Relaxed crystal structures

ZrNiSn (P63mc), relaxed in r2SCAN:
{"group": "P6_3mc", "cell": {"a": 4.31, "c": 6.894}, "sites": [["Zr", "2a", 0, 0, 0], ["Ni", "2b", "1/3", "2/3", 0.1423], ["Sn", "2b", "1/3", "2/3", 0.7564]]}
